Relaxed structures from a DFT study of an O vacancy near the interface of amorphous Al2O3 on amorphous In3GaZn2O8

They can include metastable forms and reference structures, such as a clean host or a free molecule. Learned potentials proposed many of the starting structures, and made any amorphous part.

A reaction's end (Al52Ga10H2In30O157Zn20, charge +2), relaxed in r2SCAN:
271
Lattice="11 0 0 0 11 0 0 0 26.1985" pbc="T T T"
O 7.555 9.484 0.243
O 0.354 10.075 0.21
In 8.245 3.527 0.415
In 2.563 3.746 0.635
O 5.548 7.158 0.6
Zn 6.963 0.246 0.823
Zn 3.625 0.337 0.776
O 9.237 5.191 1.007
Ga 5.735 5.272 1.04
In 3.482 7.457 1.101
In 9.41 9.124 1.079
O 5.996 3.2 1.152
O 1.336 7.736 1.166
O 3.86 5.219 1.412
In 0.099 6.039 1.421
Zn 0.055 2.45 1.625
O 9.192 2.243 1.72
O 3.279 9.674 1.736
O 3.299 2.043 1.905
Zn 1.345 9.722 1.958
O 1.046 3.998 2.279
O 5.845 0.12 2.427
O 9.436 7.506 2.403
O 0.859 0.804 2.553
O 8.841 10.54 2.565
Zn 8.453 5.749 2.7
In 5.33 2.131 2.784
O 6.523 5.633 2.751
O 3.957 7.257 3.171
Zn 4.097 5.178 3.404
Ga 10.319 0.124 3.485
Ga 2.335 1.553 3.454
Zn 8.869 2.74 3.537
O 0.55 6.525 3.629
O 0.219 9.455 3.614
In 4.282 9.469 3.563
O 7.158 1.978 3.936
O 9.427 4.521 4.011
Ga 10.172 7.753 4.111
In 7.252 10.711 4.135
O 4.681 3.519 4.211
O 6.14 8.94 4.227
O 3.534 0.38 4.267
In 0.624 4.447 4.323
Zn 2.306 7.126 4.258
In 6.368 6.892 4.544
O 10.041 1.509 4.623
O 2.631 5.298 4.82
O 1.752 2.58 4.872
O 8.505 7.133 4.997
O 2.93 8.717 5.2
Zn 1.163 9.491 5.335
In 6.306 2.882 5.617
O 8.805 10.174 5.578
O 6.813 4.996 5.682
O 10.809 8.121 5.901
Zn 4.289 0.518 6.028
O 6.327 0.516 5.987
In 8.92 5.034 6.035
In 3.147 3.866 6.135
O 0.062 4.824 6.339
O 5.148 6.957 6.275
In 9.119 1.048 6.469
Zn 1.15 1.562 6.47
O 4.516 2.379 6.629
O 8.138 2.969 6.744
In 8.814 8.421 6.809
O 1.241 10.639 6.827
Zn 0.349 6.575 7.043
In 3.83 8.259 7.094
Zn 5.812 5.48 7.3
O 10.632 1.784 7.598
O 9.315 6.471 7.641
O 4.262 10.319 7.608
O 2.09 2.847 7.681
O 1.721 7.775 7.87
O 7.122 8.785 7.984
In 6.375 10.791 8
O 4.128 4.726 8.069
Ga 0.854 9.485 8.169
O 8.284 0.596 8.398
In 3.945 2.569 8.691
In 7.714 2.794 8.816
O 10.106 9.218 8.815
O 6.781 4.845 8.927
O 5.887 1.721 8.961
In 0.367 3.064 8.991
Zn 8.581 5.648 9.217
O 4.295 8.024 9.207
O 9.429 3.9 9.614
Zn 2.209 7.513 9.798
In 6.478 8.127 9.839
O 1.708 9.715 9.804
In 3.824 10.141 9.779
O 3.152 1.14 10.024
In 4.758 5.244 10.025
In 9.236 0.089 10.144
O 5.957 10.153 10.232
Ga 10.103 8.081 10.341
O 1.753 3.745 10.37
O 8.447 7.217 10.425
O 10.734 1.464 10.48
O 0.472 6.93 10.637
Zn 1.367 0.466 10.65
O 4.562 3.299 10.724
O 7.92 1.739 10.903
Zn 5.942 1.875 10.969
O 3.146 6.318 11.037
O 5.956 6.521 11.178
Ga 2.908 2.713 11.519
In 9.332 3.034 11.635
O 9.79 9.534 11.551
In 1.408 5.316 11.831
O 3.615 9.51 11.912
Zn 7.814 6.418 12.155
O 1.995 1.257 12.332
In 4.405 7.492 12.286
Zn 5.499 10.345 12.266
O 10.829 4.018 12.477
O 5.316 1.168 12.648
O 7.922 4.524 12.595
O 6.137 8.634 12.718
O 2.837 4.03 12.82
Ga 9.887 8.917 13.31
O 9.902 1.439 13.488
Ga 0.771 1.432 13.644
O 8.59 7.591 13.556
In 2.43 9.522 13.621
O 0.601 8.382 13.714
H 8.414 2.134 13.801
O 0.962 5.647 14.023
O 3.326 7.563 13.99
Al 7.199 4.192 14.138
O 5.549 3.603 14.236
Al 0.019 4.21 14.197
Ga 5.88 1.692 14.287
Zn 3.74 4.293 14.398
O 7.748 2.422 14.48
In 7.055 8.723 14.536
O 1.245 10.943 14.626
O 0.963 2.855 14.782
O 6.504 10.735 14.786
Al 0.802 7.088 14.92
O 9.371 9.834 14.896
H 9.62 4.449 15.018
O 7.266 5.573 15.295
In 9.334 0.903 15.464
O 3.103 9.418 15.689
O 4.046 5.758 15.83
O 10.269 7.218 15.836
Al 3.64 7.648 15.814
O 5.658 7.673 15.882
O 5.316 1.564 16.089
Al 8.719 6.37 16.108
O 1.942 6.921 16.228
O 3.023 3.535 16.3
Al 9.846 8.887 16.35
Al 1.867 10.528 16.297
Al 5.736 5.821 16.364
Al 6.246 0.108 16.5
Al 1.281 2.655 16.562
O 8.153 8.148 16.613
Al 2.369 5.222 16.689
O 10.45 2.082 16.784
O 2.106 1.146 16.901
O 7.971 0.297 16.96
Al 4.539 2.878 17.018
O 0.653 4.344 17.003
O 0.307 9.735 16.959
O 5.739 4.18 17.215
Al 9.844 3.642 17.428
O 8.877 5.162 17.387
O 5.541 9.783 17.385
Al 6.518 8.205 17.489
O 8.077 2.882 17.815
O 3.901 7.738 17.845
O 6.63 6.381 17.918
Al 7.286 4.446 18.083
O 2.621 10.247 18.21
O 2.567 5.319 18.441
Al 4.114 9.391 18.353
Al 7.955 1.269 18.454
O 4.184 2.079 18.519
Al 0.87 9.641 18.705
Al 2.543 1.139 18.756
O 1.442 2.618 18.786
Al 2.74 6.976 18.954
O 6.441 0.623 19.112
Al 1.149 4.408 19.136
O 10.206 3.535 19.204
O 1.353 8.012 19.163
O 6.841 8.526 19.224
O 10.176 9.123 19.279
O 0.049 5.777 19.444
O 0.829 0.254 19.547
O 9.355 0.931 19.452
Al 10.908 1.891 19.558
Al 7.226 6.798 19.698
O 7.533 4.774 19.832
Al 10.685 7.461 19.921
Al 5.068 1.564 20.004
Al 9.452 5.065 20.005
O 8.94 6.835 20.02
O 4.541 9.367 20.131
Al 6.375 9.977 20.299
Al 9.491 10.368 20.292
O 3.347 0.883 20.434
O 3.442 6.797 20.557
O 1.847 4.341 20.915
O 5.933 6.393 20.855
O 5.944 2.848 20.97
O 7.969 10.223 21.059
O 0.461 1.939 21.28
Al 6.122 4.646 21.338
Al 4.835 7.768 21.316
O 5.585 0.376 21.372
Al 0.969 0.225 21.493
O 2.061 9.83 21.53
Al 3.788 10.467 21.505
O 0.15 7.446 21.634
O 9.85 4.659 21.664
Al 2.951 5.525 21.666
O 10.423 10.433 21.753
O 6.183 8.793 21.945
Al 1.38 3.125 22.115
O 4.367 4.582 22.201
Al 6.522 1.68 22.322
Al 1.693 8.185 22.401
Al 0.118 5.785 22.566
O 3.63 8.328 22.576
O 8.18 2.302 22.7
Al 7.552 9.591 22.663
O 7.183 4.872 22.826
O 1.899 6.34 22.822
O 2.769 2.434 23.01
Al 8.812 4.102 22.992
O 3.984 10.933 23.298
O 1.03 0.443 23.43
O 0.653 4.081 23.355
Al 4.147 3.415 23.522
O 8.971 8.915 23.48
Al 10.442 10.015 23.45
O 7.015 0.094 23.558
O 5.588 2.398 23.688
O 9.816 5.901 23.797
Al 2.66 0.883 23.892
O 0.737 8.826 23.868
O 4.989 6.454 24.022
Al 6.531 5.774 24.232
Al 4.124 7.918 24.211
Al 8.565 1.536 24.281
Al 9.225 7.393 24.438
Al 5.408 10.807 24.361
O 9.842 0.341 24.58
O 9.342 3.366 24.612
O 7.529 7.124 24.847
O 5.369 9.101 24.815
Al 0.064 3.874 24.981
O 4.004 3.396 25.301
O 2.798 8.045 25.346
Al 0.538 0.62 25.379
O 2.352 0.625 25.566
Al 5.682 2.59 25.593
O 6.569 4.609 25.567
Al 1.006 8.414 25.632
O 7.459 1.791 25.659
O 5.186 0.771 25.837
O 10.249 7.781 25.812
Al 6.529 8.221 25.834
O 0.47 2.351 25.868
O 1.014 4.978 25.977

A reaction's end (Al52Ga10H2In30O157Zn20, charge +2), relaxed in r2SCAN:
271
Lattice="11 0 0 0 11 0 0 0 26.1985" pbc="T T T"
O 0.363 10.114 0.197
In 8.296 3.492 0.322
O 7.532 9.442 0.261
In 2.538 3.774 0.593
O 5.571 7.1 0.583
Zn 6.896 0.199 0.837
Zn 3.557 0.391 0.77
Ga 5.739 5.222 1.046
O 9.249 5.184 0.977
In 3.507 7.458 1.095
In 9.398 9.149 1.119
O 5.97 3.182 1.162
O 1.362 7.763 1.182
O 3.858 5.217 1.413
In 0.107 6.067 1.417
Zn 0.044 2.519 1.57
O 9.183 2.27 1.726
O 3.284 9.714 1.723
O 3.3 2.092 1.9
Zn 1.346 9.747 1.943
O 1.03 4.054 2.272
O 9.429 7.512 2.438
O 5.85 0.131 2.475
O 0.86 0.862 2.532
O 8.844 10.568 2.586
Zn 8.457 5.739 2.662
In 5.323 2.149 2.823
O 6.529 5.635 2.766
O 4.002 7.296 3.157
Ga 2.336 1.592 3.434
Zn 4.131 5.218 3.395
Ga 10.335 0.185 3.469
Zn 8.874 2.794 3.53
In 4.329 9.534 3.528
O 0.583 6.585 3.649
O 0.227 9.506 3.609
O 7.167 2.023 3.957
O 9.443 4.571 4.023
Ga 10.188 7.791 4.133
O 4.704 3.568 4.245
In 7.284 10.752 4.169
O 3.584 0.463 4.256
In 0.646 4.509 4.32
Zn 2.353 7.183 4.251
O 6.167 8.983 4.25
In 6.411 6.937 4.549
O 10.038 1.551 4.625
O 1.77 2.635 4.847
O 2.666 5.356 4.823
O 8.534 7.194 5.056
O 3.006 8.779 5.177
Zn 1.219 9.526 5.305
O 8.821 10.22 5.623
In 6.363 2.928 5.659
O 6.846 5.043 5.698
O 10.853 8.194 5.912
Zn 4.325 0.569 6.033
O 6.381 0.582 6.021
In 8.96 5.107 6.05
In 3.205 3.878 6.075
O 0.1 4.886 6.348
O 5.257 7.063 6.342
Zn 1.21 1.596 6.431
In 9.13 1.105 6.485
O 4.559 2.424 6.652
O 8.204 3.045 6.802
O 1.402 10.691 6.78
In 8.852 8.49 6.863
Zn 0.422 6.652 7.024
In 3.927 8.382 7.094
Zn 5.879 5.543 7.322
O 10.71 1.717 7.593
O 2.128 2.91 7.648
O 4.321 10.409 7.639
O 9.397 6.546 7.666
O 1.841 7.876 7.822
In 6.432 10.898 8.044
O 4.217 4.786 8.113
O 7.22 8.901 8.13
Ga 0.96 9.589 8.144
O 8.344 0.696 8.454
In 3.974 2.67 8.708
O 10.209 9.342 8.787
In 7.813 2.878 8.907
In 0.38 3.061 8.939
O 6.904 4.903 8.942
O 5.938 1.868 8.962
Zn 8.691 5.717 9.239
O 4.394 8.199 9.335
O 9.568 3.989 9.725
Zn 2.413 7.66 9.72
O 1.812 9.809 9.793
In 3.928 10.27 9.854
In 4.966 5.238 10.038
O 3.219 1.236 10.073
In 6.612 8.37 10.051
In 9.286 0.204 10.216
O 1.866 3.674 10.283
Ga 10.193 8.212 10.286
O 6.016 10.429 10.26
O 0.601 7.075 10.441
O 8.57 7.319 10.427
O 10.814 1.549 10.496
Zn 1.421 0.52 10.671
O 4.627 3.358 10.829
O 8.004 1.852 10.937
Zn 6.007 1.71 10.953
O 3.243 6.325 10.965
O 6.088 6.556 11.176
In 1.39 5.374 11.323
Ga 3.012 2.703 11.542
O 9.973 9.591 11.584
In 9.467 3.064 11.858
Zn 7.95 6.408 12.083
In 4.496 7.593 12.138
O 3.597 9.557 12.053
O 1.993 1.35 12.354
O 0.01 4.35 12.527
O 6.213 8.763 12.509
O 8.104 4.589 12.64
O 5.177 1.367 12.689
Zn 5.352 10.479 12.79
O 2.681 4.132 12.876
O 9.923 1.442 13.312
Ga 9.924 8.895 13.333
O 8.601 7.609 13.476
Ga 0.724 1.184 13.645
In 2.323 9.166 13.631
Al 1.164 4.02 13.803
O 0.53 8.002 13.796
O 3.512 7.248 13.932
Zn 3.84 5.168 14.043
O 5.49 4.095 14.051
Al 7.266 4.317 14.141
Ga 5.697 2.217 14.203
H 9.671 4.654 14.416
O 7.529 2.589 14.54
In 7.037 8.582 14.455
O 1.163 10.661 14.522
O 6.242 10.482 14.634
O 1.014 2.61 14.745
O 9.342 9.886 14.824
O 1.303 5.339 14.883
H 9.769 4.383 15.105
In 8.975 1.141 15.192
Al 0.65 6.923 15.237
O 7.295 5.656 15.344
O 3.093 9.323 15.597
O 5.141 1.627 15.892
Al 3.64 7.612 15.924
O 5.609 7.651 15.866
O 3.986 5.754 15.955
O 10.088 7.184 16.022
Al 1.803 10.404 16.247
Al 6.022 0.099 16.25
Al 9.738 8.965 16.317
O 2.865 3.469 16.392
Al 5.717 5.777 16.361
O 1.923 7.074 16.428
Al 8.492 6.451 16.498
O 10.282 2.035 16.619
Al 1.181 2.567 16.556
Al 2.231 5.165 16.578
O 8.046 8.303 16.634
O 7.731 0.321 16.754
O 1.974 1.023 16.864
O 0.259 9.653 16.943
Al 4.399 2.868 16.99
O 5.68 4.144 17.222
O 0.501 4.197 17.169
O 5.418 9.851 17.343
O 8.807 4.991 17.429
Al 9.769 3.484 17.514
Al 6.402 8.286 17.46
O 6.756 6.405 17.812
O 7.989 2.731 17.875
O 3.977 7.724 17.889
Al 7.228 4.271 18.113
O 2.559 10.148 18.171
Al 7.867 1.081 18.366
O 4.154 1.933 18.445
O 2.488 5.27 18.366
Al 4.083 9.388 18.41
Al 2.47 1.033 18.72
Al 0.808 9.544 18.686
O 1.354 2.482 18.798
Al 2.705 6.914 18.873
Al 1.106 4.318 19.059
O 6.418 0.493 19.193
O 1.315 7.931 19.175
O 6.756 8.503 19.204
O 10.079 3.389 19.298
O 10.127 9.017 19.277
O 9.305 0.76 19.351
O 10.992 5.657 19.491
O 0.782 0.138 19.571
Al 10.838 1.773 19.591
Al 7.183 6.772 19.655
O 7.445 4.705 19.83
Al 10.659 7.364 19.919
Al 5.014 1.464 19.964
Al 9.391 4.975 20.036
O 8.891 6.757 19.969
O 4.503 9.324 20.168
Al 6.345 9.926 20.343
Al 9.454 10.258 20.297
O 3.317 0.785 20.398
O 3.416 6.736 20.492
O 1.844 4.237 20.846
O 5.894 6.351 20.805
O 5.862 2.788 20.919
O 7.945 10.132 21.1
O 0.409 1.851 21.302
Al 6.058 4.604 21.291
Al 4.788 7.709 21.288
O 5.526 0.313 21.427
Al 0.924 0.141 21.5
Al 3.745 10.401 21.539
Al 2.916 5.453 21.58
O 0.096 7.383 21.64
O 2.027 9.767 21.56
O 9.719 4.663 21.745
O 10.383 10.353 21.764
O 6.156 8.711 21.95
Al 1.371 3.056 22.074
O 4.333 4.536 22.166
Al 6.41 1.66 22.265
Al 1.664 8.113 22.399
Al 0.119 5.732 22.57
O 3.613 8.267 22.565
O 8.101 2.125 22.674
Al 7.538 9.464 22.689
O 7.119 4.76 22.791
O 1.906 6.283 22.752
Al 8.673 3.852 22.912
O 2.762 2.364 22.968
O 0.67 4.041 23.292
O 3.928 10.862 23.346
O 0.985 0.377 23.454
Al 4.112 3.379 23.502
O 8.976 8.83 23.506
Al 10.442 9.953 23.47
O 7.014 10.968 23.632
O 5.552 2.343 23.675
Al 2.613 0.853 23.901
O 0.727 8.754 23.879
O 10.121 5.917 24.016
O 5.005 6.398 24.009
Al 8.347 1.226 24.238
Al 6.538 5.698 24.215
Al 4.123 7.852 24.195
Al 5.363 10.738 24.391
O 9.257 3.459 24.548
Al 9.292 7.342 24.505
O 9.782 0.269 24.577
O 7.569 7.034 24.832
O 5.379 9.027 24.805
Al 10.954 4.08 24.895
O 3.99 3.388 25.277
O 2.81 8.028 25.343
Al 0.46 0.696 25.368
O 6.554 4.534 25.549
O 2.285 0.758 25.584
Al 5.661 2.581 25.6
O 7.422 1.736 25.661
Al 1.015 8.424 25.65
O 5.151 0.737 25.844
O 0.333 2.446 25.805
Al 6.556 8.15 25.814
O 10.245 7.82 25.899
O 1.035 5.025 25.961

A reaction's end (Al52Ga10H2In30O157Zn20, charge +2), relaxed in HSE06:
271
Lattice="11 0 0 0 11 0 0 0 26.1985" pbc="T T T"
O 7.54 9.473 0.244
O 0.338 10.06 0.206
In 8.25 3.533 0.399
O 5.53 7.173 0.605
In 2.579 3.736 0.653
Zn 6.949 0.238 0.805
Zn 3.624 0.324 0.772
O 9.248 5.171 1.034
Ga 5.736 5.291 1.042
O 6 3.201 1.145
In 3.466 7.451 1.092
In 9.387 9.098 1.063
O 1.318 7.707 1.15
O 3.864 5.21 1.415
In 0.104 6.008 1.421
Zn 0.057 2.426 1.611
O 9.189 2.255 1.703
O 3.27 9.657 1.739
O 3.303 2.028 1.92
Zn 1.333 9.711 1.946
O 1.054 3.967 2.295
O 5.847 0.133 2.424
O 9.44 7.5 2.393
O 0.856 0.787 2.556
O 8.842 10.511 2.554
Zn 8.458 5.738 2.717
In 5.349 2.137 2.768
O 6.52 5.65 2.752
O 3.92 7.24 3.157
Zn 4.078 5.144 3.404
Ga 10.313 0.096 3.472
Ga 2.332 1.527 3.458
Zn 8.865 2.718 3.522
O 0.535 6.487 3.623
O 0.225 9.438 3.622
In 4.245 9.427 3.567
O 7.153 1.968 3.94
O 9.424 4.495 4.031
Ga 10.177 7.736 4.09
In 7.235 10.691 4.11
O 4.683 3.486 4.21
O 6.108 8.927 4.21
O 3.479 0.312 4.279
In 0.611 4.418 4.332
Zn 2.29 7.079 4.253
In 6.366 6.883 4.545
O 10.034 1.481 4.6
O 2.621 5.253 4.833
O 1.756 2.55 4.887
O 8.492 7.113 4.97
O 2.903 8.666 5.209
Zn 1.149 9.467 5.359
In 6.301 2.857 5.614
O 8.781 10.166 5.552
O 6.811 4.965 5.673
O 10.777 8.097 5.889
Zn 4.295 0.481 6.006
O 6.32 0.507 5.962
In 8.904 4.994 6.044
In 3.14 3.826 6.141
O 0.043 4.804 6.343
O 5.167 6.933 6.278
In 9.105 1.045 6.43
Zn 1.162 1.53 6.493
O 4.507 2.344 6.625
In 8.79 8.387 6.744
O 8.113 2.946 6.759
O 1.229 10.605 6.861
Zn 0.296 6.56 7.05
In 3.824 8.222 7.066
Zn 5.833 5.44 7.3
O 10.611 1.804 7.548
O 9.265 6.44 7.643
O 4.3 10.263 7.579
O 2.093 2.847 7.718
O 1.694 7.74 7.867
O 7.132 8.796 7.913
In 6.38 10.792 7.962
O 4.14 4.673 8.055
Ga 0.871 9.451 8.204
O 8.284 0.564 8.34
In 3.972 2.505 8.679
In 7.767 2.773 8.849
In 0.342 3.085 8.931
O 6.787 4.814 8.939
O 10.121 9.206 8.854
O 5.926 1.714 8.98
O 4.287 7.978 9.148
Zn 8.597 5.6 9.28
O 9.457 3.835 9.649
In 6.441 8.073 9.695
Zn 2.157 7.485 9.795
O 1.748 9.636 9.831
In 3.866 10.067 9.761
O 3.204 1.028 9.909
In 4.711 5.222 9.992
In 9.259 10.976 10.023
O 5.975 10.07 10.23
O 10.801 1.323 10.361
O 8.392 7.244 10.41
Ga 10.056 8.076 10.391
O 1.556 3.746 10.485
Zn 1.487 0.446 10.647
O 0.408 6.912 10.649
O 4.488 3.282 10.714
O 7.998 1.655 10.857
Zn 5.956 1.803 10.956
O 3.08 6.289 11.018
O 5.872 6.545 11.076
Ga 2.862 2.873 11.565
O 9.79 9.545 11.56
In 9.64 2.55 11.681
In 1.259 5.367 11.873
O 3.671 9.487 11.948
Zn 7.596 6.852 12.222
In 4.364 7.454 12.246
O 2.067 1.361 12.284
Zn 5.577 10.268 12.302
O 10.437 4.176 12.548
O 5.446 1.129 12.652
H 8.87 4.827 12.695
O 7.894 4.931 12.782
O 6.165 8.478 12.77
O 2.755 4.167 12.863
O 10.132 1.309 13.369
Ga 9.924 9.08 13.368
O 8.632 7.772 13.621
Ga 0.946 1.404 13.701
In 2.512 9.439 13.681
O 0.611 8.439 13.787
O 0.774 5.706 13.999
O 3.388 7.514 14.005
Ga 5.984 1.825 14.243
O 5.575 3.734 14.165
Al 10.928 4.219 14.247
Al 7.266 4.228 14.294
Zn 3.768 4.372 14.405
O 7.749 2.508 14.484
In 7.048 8.728 14.616
O 1.478 10.951 14.624
O 0.973 2.904 14.743
O 6.473 10.687 14.764
O 9.435 10.006 14.936
Al 0.719 7.112 14.973
H 9.569 4.38 15.138
In 9.155 1.138 15.276
O 7.308 5.624 15.438
O 3.14 9.369 15.748
O 4.066 5.771 15.898
O 10.228 7.304 15.927
Al 3.645 7.619 15.85
O 5.666 7.69 15.944
O 5.307 1.608 16.016
O 1.932 6.883 16.2
O 3.029 3.55 16.289
Al 8.689 6.477 16.308
Al 1.929 10.529 16.334
Al 6.215 0.139 16.445
Al 5.751 5.855 16.435
Al 9.848 9.024 16.365
Al 1.252 2.668 16.542
O 10.411 2.133 16.686
Al 2.371 5.214 16.72
O 8.147 8.266 16.675
O 7.925 0.391 16.892
O 2.09 1.173 16.908
Al 4.551 2.894 17.001
O 0.66 4.356 16.998
O 0.362 9.758 16.968
O 5.747 4.203 17.258
Al 9.845 3.656 17.43
O 5.539 9.836 17.407
O 8.915 5.204 17.505
Al 6.509 8.264 17.531
O 8.093 2.92 17.841
O 3.9 7.747 17.879
O 6.674 6.424 17.953
Al 7.297 4.465 18.127
O 2.635 10.284 18.214
Al 7.961 1.284 18.416
Al 4.113 9.409 18.361
O 4.205 2.082 18.496
O 2.557 5.331 18.465
Al 0.879 9.665 18.71
Al 2.554 1.172 18.752
O 1.442 2.631 18.798
Al 2.735 6.986 18.979
O 6.47 0.654 19.141
O 10.231 3.549 19.208
Al 1.14 4.415 19.158
O 1.362 8.039 19.178
O 6.821 8.553 19.26
O 10.182 9.143 19.27
O 9.368 0.938 19.416
O 0.06 5.8 19.457
O 0.837 0.266 19.564
Al 10.916 1.901 19.569
Al 7.228 6.829 19.735
O 7.524 4.803 19.869
Al 10.691 7.485 19.924
Al 5.084 1.59 19.995
Al 9.455 5.091 19.987
O 8.946 6.861 20.02
O 4.533 9.399 20.142
Al 6.373 10.021 20.309
Al 9.495 10.39 20.281
O 3.361 0.922 20.423
O 3.446 6.807 20.572
O 1.849 4.354 20.93
O 5.934 6.423 20.887
O 5.933 2.879 20.979
O 7.976 10.243 21.057
O 0.464 1.948 21.29
Al 4.83 7.802 21.322
O 5.585 0.41 21.378
Al 6.123 4.671 21.358
Al 0.967 0.234 21.498
O 2.077 9.857 21.545
Al 3.793 10.516 21.493
O 9.848 4.677 21.65
O 0.153 7.469 21.636
Al 2.95 5.541 21.684
O 10.423 10.442 21.746
O 6.169 8.836 21.953
Al 1.377 3.138 22.123
O 4.361 4.601 22.228
Al 6.52 1.715 22.323
Al 1.695 8.199 22.405
Al 0.108 5.799 22.551
O 3.618 8.317 22.589
O 8.175 2.331 22.705
Al 7.55 9.619 22.655
O 7.179 4.888 22.845
O 1.881 6.348 22.824
O 2.758 2.448 23.03
Al 8.825 4.147 23.002
O 3.983 10.953 23.289
O 1.024 0.451 23.433
O 0.636 4.091 23.354
Al 10.431 10.016 23.439
Al 4.143 3.421 23.535
O 8.96 8.925 23.466
O 7.017 0.113 23.555
O 5.583 2.409 23.695
O 9.784 5.913 23.765
Al 2.654 0.886 23.893
O 0.73 8.837 23.867
O 4.983 6.465 24.062
Al 6.524 5.785 24.246
Al 4.112 7.926 24.221
Al 8.562 1.549 24.271
Al 5.407 10.82 24.344
Al 9.209 7.404 24.417
O 9.833 0.343 24.564
O 9.348 3.378 24.616
O 7.519 7.14 24.843
O 5.353 9.118 24.814
Al 0.079 3.838 24.982
O 4.005 3.39 25.313
Al 0.534 0.597 25.362
O 2.784 8.045 25.351
O 2.348 0.601 25.56
O 7.458 1.804 25.648
Al 5.682 2.585 25.595
O 6.579 4.637 25.59
Al 0.988 8.41 25.627
O 5.188 0.769 25.831
O 10.232 7.783 25.79
Al 6.506 8.225 25.823
O 0.466 2.318 25.859
O 1.018 4.929 25.995
